Relaxed point defects in ScLiHf2S6 (P-31m)

Each is one defect in a periodic cell, named by the atoms that it adds and removes. Nearby atoms may have rearranged, and its site needn't be the most stable one. Unless it was free, the lattice is the bulk crystal's, which may come from another functional.

One S vacancy (Hf12Li6S35Sc6, net moment 1.2 μB), relaxed in r2SCAN:
59
Lattice="-9.475 -5.4704 0 9.475 -5.4704 0 -18.9499 0 12.5457" pbc="T T T"
Hf -3.091 -9.111 0.046
Hf 0.058 -7.289 0.011
Sc 3.208 -5.47 0.021
Hf 0.058 -3.652 0.011
Hf -3.091 -1.829 0.046
S 2.181 -7.376 1.426
S -4.233 -7.287 1.43
S -4.233 -3.654 1.43
S 2.181 -3.564 1.426
S -0.981 -9.122 1.475
S -0.975 -5.47 1.462
S 5.326 -5.47 1.474
S -0.981 -1.818 1.475
Li -9.894 -5.47 3.201
Li -3.13 -5.47 3.152
Li 3.217 -5.47 3.162
S -5.29 -9.101 4.835
S -8.461 -7.303 4.824
S -2.142 -7.315 4.834
S -5.324 -5.47 4.822
S 0.996 -5.47 4.826
S -8.461 -3.638 4.824
S -2.142 -3.625 4.834
S -5.29 -1.84 4.835
S -11.671 -5.47 4.86
Hf -9.514 -9.116 6.272
Hf -12.682 -7.306 6.312
Hf -6.362 -7.293 6.269
Sc -15.834 -5.47 6.277
Sc -9.516 -5.47 6.284
Sc -3.202 -5.47 6.278
Hf -12.682 -3.635 6.312
Hf -6.362 -3.648 6.269
Hf -9.514 -1.825 6.272
S -13.745 -9.112 7.735
S -16.895 -7.313 7.726
S -10.572 -7.313 7.735
S -20.021 -5.47 7.723
S -13.717 -5.47 7.742
S -7.391 -5.47 7.725
S -16.895 -3.628 7.726
S -10.572 -3.628 7.735
S -13.745 -1.829 7.735
Li -22.037 -5.47 9.403
Li -15.887 -5.47 9.377
Li -9.455 -5.47 9.384
S -14.642 -7.271 11.044
S -14.642 -3.669 11.044
S -17.843 -9.127 11.11
S -20.988 -7.328 11.115
S -24.164 -5.47 11.053
S -17.864 -5.47 11.107
S -11.566 -5.47 11.109
S -20.988 -3.613 11.115
S -17.843 -1.814 11.11
Hf -15.674 -9.028 12.382
Hf -15.674 -1.913 12.382
Sc -22.052 -5.47 12.541
Sc -9.486 -5.47 12.504
